Relaxed structures: amorphous Co82B12Ta6

A learned potential made each cell by melting and quenching, and DFT then relaxed it at 0 K.

A cell of the glass, with its volume free (12 B, 82 Co and 6 Ta atoms), relaxed in r2SCAN:
100
Lattice="10.2163 0 0 0 10.2163 0 0 0 10.2163" pbc="T T T"
Co 8.347 4.164 0.091
Co 0.118 8.35 0.095
Co 7.02 6.062 0.268
Co 9.734 6.071 0.26
Co 2.146 7.039 0.35
Ta 5.569 3.591 0.425
Co 3.319 4.907 0.407
Co 2.18 9.804 0.456
Co 6.285 0.809 0.607
Co 4.823 6.866 0.563
Co 8.361 1.869 0.758
B 1.694 3.584 0.995
Co 3.96 1.103 1.103
Co 6.643 8.425 1.168
Co 10.156 0.157 1.333
Co 9.947 3.605 1.59
Co 4.018 8.834 1.608
Co 1.631 1.696 1.758
Co 9.065 8.066 1.924
Co 3.433 3.347 2.055
Co 8.535 5.801 2.231
B 6.67 6.667 2.249
Ta 1.114 5.551 2.332
Co 3.354 6.457 2.306
Co 1.251 8.106 2.254
Co 7.972 10.173 2.312
Co 5.373 5.111 2.426
Co 5.489 2.257 2.541
Co 7.516 3.598 2.466
Co 5.703 10.072 2.788
Co 2.281 10.055 2.921
Co 9.372 1.888 3.119
B 7.264 1.642 3.276
Co 5.265 7.63 3.314
B 3.056 8.17 3.309
Co 1.315 3.232 3.478
Co 9.926 9.545 3.619
Co 7.639 7.984 3.722
Co 9.38 4.334 3.812
Co 3.482 1.76 3.902
Co 3.266 4.56 3.962
Co 9.824 6.906 4.04
Co 7.197 5.564 4.213
Co 1.066 1.085 4.398
Co 5.393 3.757 4.382
Co 4.002 9.55 4.474
Co 5.74 1.264 4.724
Co 3.39 6.752 4.651
Co 8.026 0.419 4.803
Co 1.534 8.377 4.812
Co 7.775 2.922 4.889
Co 1.192 5.225 4.957
Co 6.175 9.016 5.192
Co 10.163 2.891 5.561
Co 5.46 6.609 5.629
Co 9.109 8.658 5.603
Co 2.283 2.958 5.668
Co 8.926 5.068 5.93
Co 2.646 0.529 6.045
B 8.693 1.682 6.295
Co 4.496 2.498 6.266
Co 3.797 4.915 6.274
Co 10.201 0.37 6.388
Co 10.17 6.847 6.466
Co 7.585 7.117 6.458
Ta 6.509 4.376 6.606
Co 2.254 6.705 6.619
Co 3.902 8.414 6.567
Co 5.021 0.176 6.845
Co 6.789 1.73 6.822
B 5.885 8.293 7.108
Co 1.435 8.835 7.116
Co 1.027 4.606 7.163
Co 7.432 9.67 7.152
B 2.789 3.557 7.641
B 3.247 1.862 7.707
Co 1.152 2.113 7.736
Ta 9.064 3.507 7.931
Co 9.317 8.522 8.071
Co 8.781 1.098 8.286
Ta 5.306 6.29 8.322
Co 2.867 0.041 8.429
Co 4.693 3.797 8.366
Co 8.505 6.006 8.36
Co 2.845 5.419 8.495
Co 0.82 6.732 8.6
Co 3.223 7.761 8.691
B 6.833 0.629 8.778
Co 4.9 1.487 8.829
Co 7.067 7.954 8.826
B 6.902 4.663 8.898
Co 0.449 0.082 8.963
Co 6.976 2.636 8.954
B 1.557 8.65 9.079
Ta 5.078 9.268 9.356
Co 0.867 4.421 9.562
Co 2.779 2.596 9.694
Co 0.294 2.156 10.007
Co 8.293 9.748 10.044
B 8.391 7.629 10.212

A cell of the glass, with its volume free (12 B, 82 Co and 6 Ta atoms), relaxed in r2SCAN:
100
Lattice="10.1972 0 0 0 10.1972 0 0 0 10.1972" pbc="T T T"
B 0.525 7.9 0.015
Co 4.374 3.469 0.174
Ta 7.014 3.717 0.225
Co 1.86 9.944 0.187
Co 1.279 3.725 0.262
Co 8.619 7.629 0.346
Co 7.635 9.777 0.707
Co 3.907 8.837 0.857
B 5.51 9.961 0.968
Co 4.043 1.164 1.227
Co 2.763 5.275 1.425
Co 1.984 7.622 1.411
Co 9.392 3.907 1.488
Co 10.126 9.276 1.507
Co 0.124 6.284 1.64
Co 1.439 1.684 1.703
Co 5.343 5.037 1.783
B 5.44 2.831 1.936
Ta 8.884 1.473 2.064
Co 7.846 5.796 2.105
Ta 6.362 7.972 2.1
Co 6.429 1.067 2.23
Co 3.465 3.248 2.404
B 8.827 7.586 2.404
Co 2.161 9.662 2.529
Co 7.28 3.515 2.632
Co 1.114 4.09 2.692
Co 3.995 7.192 2.676
B 3.029 1.238 2.963
Co 8.347 9.445 3.138
Co 4.487 9.657 3.073
B 3.936 5.282 3.227
Co 1.894 6.152 3.541
Co 0.27 8.007 3.602
Co 0.317 0.4 3.692
Co 9.694 5.626 3.798
Co 5.888 6.166 3.819
Co 4.788 1.677 3.868
Co 1.701 2.341 4.008
Co 9.469 2.971 3.95
Co 5.349 3.936 4.096
Co 7.898 7.304 4.299
Co 2.697 8.289 4.339
Co 6.501 10.121 4.307
Co 7.1 2.264 4.491
Co 2.969 4.185 4.532
Co 7.679 4.847 4.641
Co 2.787 0.422 4.855
Co 5.207 8.166 4.899
B 9.191 8.908 4.937
Co 3.814 6.308 5.176
Co 8.744 0.675 5.3
Co 0.685 4.302 5.325
Co 0.933 9.31 5.585
Co 1.09 6.77 5.81
Co 0.666 1.512 5.908
Co 4.229 2.742 5.914
Co 4.771 0.12 6.007
B 2.172 2.907 5.984
Co 7.319 8.814 6.03
Co 8.907 6.37 6.241
Co 6.303 3.821 6.327
Co 6.258 6.303 6.299
Ta 8.843 3.268 6.396
Co 6.642 1.27 6.485
B 4.541 4.842 6.523
Co 2.522 4.817 6.704
Co 3.117 8.647 6.659
Co 2.919 1.256 7.092
Co 9.367 9.08 7.051
B 1.225 8.275 7.295
Co 5.459 8.43 7.375
Co 3.974 6.539 7.628
Co 9.293 1.167 7.723
Co 0.298 5.036 7.719
B 1.92 6.565 7.709
Co 1.203 2.843 7.852
Co 1.293 0.02 8.022
Co 7.812 5.155 7.984
Co 4.834 2.417 8.146
Co 7.159 2.649 8.205
Co 7.749 7.663 8.176
Co 7.203 10.095 8.272
Co 5.487 4.719 8.425
B 5.934 6.718 8.395
Co 10.104 7.24 8.377
Co 2.962 4.463 8.883
Ta 4.176 10.013 8.856
Co 9.372 3.367 9.01
Co 2.292 8.09 9.041
Co 9.503 9.514 9.387
Co 2.708 1.937 9.518
Co 6.086 8.479 9.742
Co 0.376 1.484 9.849
Co 8.306 1.463 9.842
Co 1.44 6.002 9.761
Co 9.236 5.468 9.888
Co 5.974 1.363 9.973
Co 6.818 6.175 10.137
Ta 4.277 6.566 10.13

A cell of the glass, with its volume free (12 B, 82 Co and 6 Ta atoms), relaxed in r2SCAN:
100
Lattice="10.2175 0 0 0 10.2175 0 0 0 10.2175" pbc="T T T"
Co 1.176 0.365 0.074
Co 6.077 3.636 0.054
Co 5.325 8.939 0.111
Co 5.278 1.176 0.195
Co 9.952 4.75 0.316
Co 5.425 6.372 0.416
B 3.32 8.586 0.391
B 7.21 1.83 0.607
Co 9.116 1.086 0.878
Co 3.15 6.642 0.987
Ta 9.473 8.824 1.028
Co 0.59 2.737 1.325
Co 3.282 0.237 1.408
Co 0.737 6.601 1.521
Co 8.22 3.458 1.559
Co 8.642 6.414 1.657
Co 6.819 10.198 1.665
Co 4.487 4.326 1.765
Co 2.073 4.615 1.782
Co 1.883 8.612 1.804
Co 6.729 7.786 1.85
Co 5.965 2.524 2.196
Co 6.718 5.142 2.162
Co 4.466 8.505 2.266
B 7.809 1.592 2.361
Co 3.264 2.412 2.358
Ta 0.957 0.614 2.704
Co 9.874 4.603 2.721
Co 4.819 6.283 2.895
Co 4.85 0.6 3
B 8.41 8.06 3.102
Co 8.796 10.074 3.174
Co 9.316 2.299 3.422
Co 2.657 6.963 3.381
Co 1.286 3.203 3.6
Co 0.394 8.117 3.599
Co 6.479 9.114 3.771
Co 3.395 4.36 3.921
Co 2.878 9.355 3.871
Co 7.437 3.801 4.046
Co 9.15 6.309 4.077
Co 6.904 6.825 4.05
Co 7.043 1.184 4.24
Co 5.159 2.712 4.334
Co 1.203 5.613 4.409
Co 5.593 5.014 4.719
Co 4.517 7.805 4.73
Ta 2.883 1.654 4.758
Co 8.64 8.617 5.141
Co 0.909 9.86 5.121
Co 4.95 0.066 5.245
Co 9.357 0.98 5.33
Ta 9.601 4.031 5.43
B 7.823 2.376 5.661
Co 3.4 5.872 5.694
Co 1.993 3.744 5.79
Co 2.036 7.805 5.831
B 2.864 9.774 5.874
Co 7.833 6.093 6.097
Co 6.45 8.522 6.062
Co 10.002 6.853 6.285
Co 5.928 1.802 6.438
Co 4.359 3.68 6.408
Co 5.484 6.417 6.559
Co 1.089 1.531 6.781
Co 7.778 0.192 6.893
Co 4.209 8.772 6.932
Co 10.047 9.09 7.043
Co 3.577 1.12 7.14
Ta 7.022 3.957 7.201
Co 1.497 5.577 7.158
Co 9.084 2.316 7.329
B 0.603 3.532 7.343
B 3.522 5.009 7.705
Co 8.126 8.135 7.666
Co 1.924 9.527 7.69
B 1.178 7.515 7.807
Co 9.337 4.838 7.927
Co 5.578 0.016 8.054
Co 2.461 3.344 8.101
B 7.426 6.184 8.104
Co 5.927 7.849 8.39
Co 5.439 5.306 8.549
B 2.074 1.233 8.558
Co 4.769 2.692 8.586
Ta 3.467 7.133 8.59
Co 9.527 0.351 8.719
Co 7.009 1.739 8.683
Co 0.527 2.46 9.148
Co 9.686 6.931 9.063
Co 3.479 10.076 9.269
Co 1.514 5.677 9.449
Co 8.575 3.036 9.536
Co 7.469 9.806 9.586
Co 1.399 8.221 9.744
Co 3.647 4.57 9.871
Co 7.7 5.208 9.865
Co 7.564 7.496 9.941
B 1.731 3.786 10.125
Co 2.91 2.148 10.208

A cell of the glass, with its volume free (12 B, 82 Co and 6 Ta atoms), relaxed in r2SCAN:
100
Lattice="10.2128 0 0 0 10.2128 0 0 0 10.2128" pbc="T T T"
B 5.494 0.23 0.028
Co 7.422 0.549 0.241
Co 7.511 3.108 0.254
B 7.991 6.698 0.334
Co 3.764 1.14 0.422
Co 2.336 7.23 0.359
Co 9.823 2.821 0.596
Co 1.578 0.406 0.676
Co 1.9 2.888 0.741
B 4.735 7.781 0.805
Co 8.372 8.601 0.772
Co 4.266 3.46 0.903
Co 0.72 5.265 1.114
Co 4.431 5.832 1.188
Co 9.578 0.299 1.266
Co 0.556 8.415 1.47
Co 3.055 9.155 1.627
Co 5.896 1.86 1.736
Co 6.602 7.112 1.718
Co 6.378 4.492 1.751
Co 5.412 9.644 1.777
Co 9.193 6.641 1.982
Co 8.251 1.92 2.256
Co 8.85 4.236 2.259
Co 2.6 4.526 2.443
B 0.683 3.747 2.518
Co 0.704 1.816 2.61
Ta 3.163 1.625 2.769
Co 4.576 7.682 2.815
Co 7.529 9.685 2.772
B 7.546 5.647 2.902
Ta 2.105 6.999 3.023
B 4.149 5.727 3.137
Co 1.394 9.766 3.14
Co 4.767 3.688 3.27
Co 9.541 0.4 3.746
Co 0.346 5.318 3.749
Co 7.881 7.513 3.726
Co 5.395 0.894 3.85
Co 7.014 3.403 3.753
Co 3.702 9.544 3.892
Co 5.9 5.998 4.021
Co 10.14 7.957 4.042
Co 9.5 2.918 4.298
Co 1.7 3.373 4.449
Co 7.615 1.28 4.46
Co 8.261 5.067 4.726
Co 5.941 8.723 4.682
Co 3.373 4.997 4.779
Co 1.53 1.117 5.022
Co 3.864 7.406 5.045
Co 3.835 2.469 5.122
B 5.897 2.307 5.238
B 9.651 6.41 5.246
Co 1.988 8.776 5.256
Co 8.299 9.251 5.28
B 0.166 9.593 5.264
Co 1.62 6.435 5.681
B 5.607 6.88 5.811
Ta 5.624 4.497 5.99
Co 7.571 7.12 6.021
Co 3.934 0.074 6.142
Co 6.346 0.47 6.17
Co 7.664 2.993 6.19
Ta 0.165 4.418 6.324
Ta 9.276 1.076 6.5
B 2.972 1.815 6.773
Co 2.832 4.024 6.887
Co 3.766 6.15 6.982
Ta 10.082 7.887 6.967
Co 5.209 8.392 7.121
Co 1.192 10.092 7.096
Co 1.149 2.319 7.239
Co 5.005 2.285 7.24
Co 8.256 5.26 7.237
Co 2.846 8.322 7.422
Co 7.505 9.19 7.551
Co 6.086 6.314 7.746
Co 5.431 0.164 8.313
Co 7.44 1.475 8.266
Co 9.125 3.122 8.322
Co 6.832 3.873 8.343
B 9.898 5.757 8.309
Co 1.713 6.271 8.25
Co 2.885 0.565 8.418
Co 4.629 4.468 8.635
Co 8.168 7.185 8.616
Co 3.029 2.778 8.917
Co 0.912 4.072 8.977
Co 9.25 9.591 9.02
Co 0.359 1.307 9.133
Co 4.238 6.859 9.154
Co 1.371 8.932 9.201
Co 5.521 2.26 9.545
Co 6.257 8.378 9.672
Co 3.88 9.111 9.666
Co 8.872 4.991 9.926
Co 6.381 5.651 9.918
Co 10.162 7.094 9.859
Co 2.759 5.004 9.996
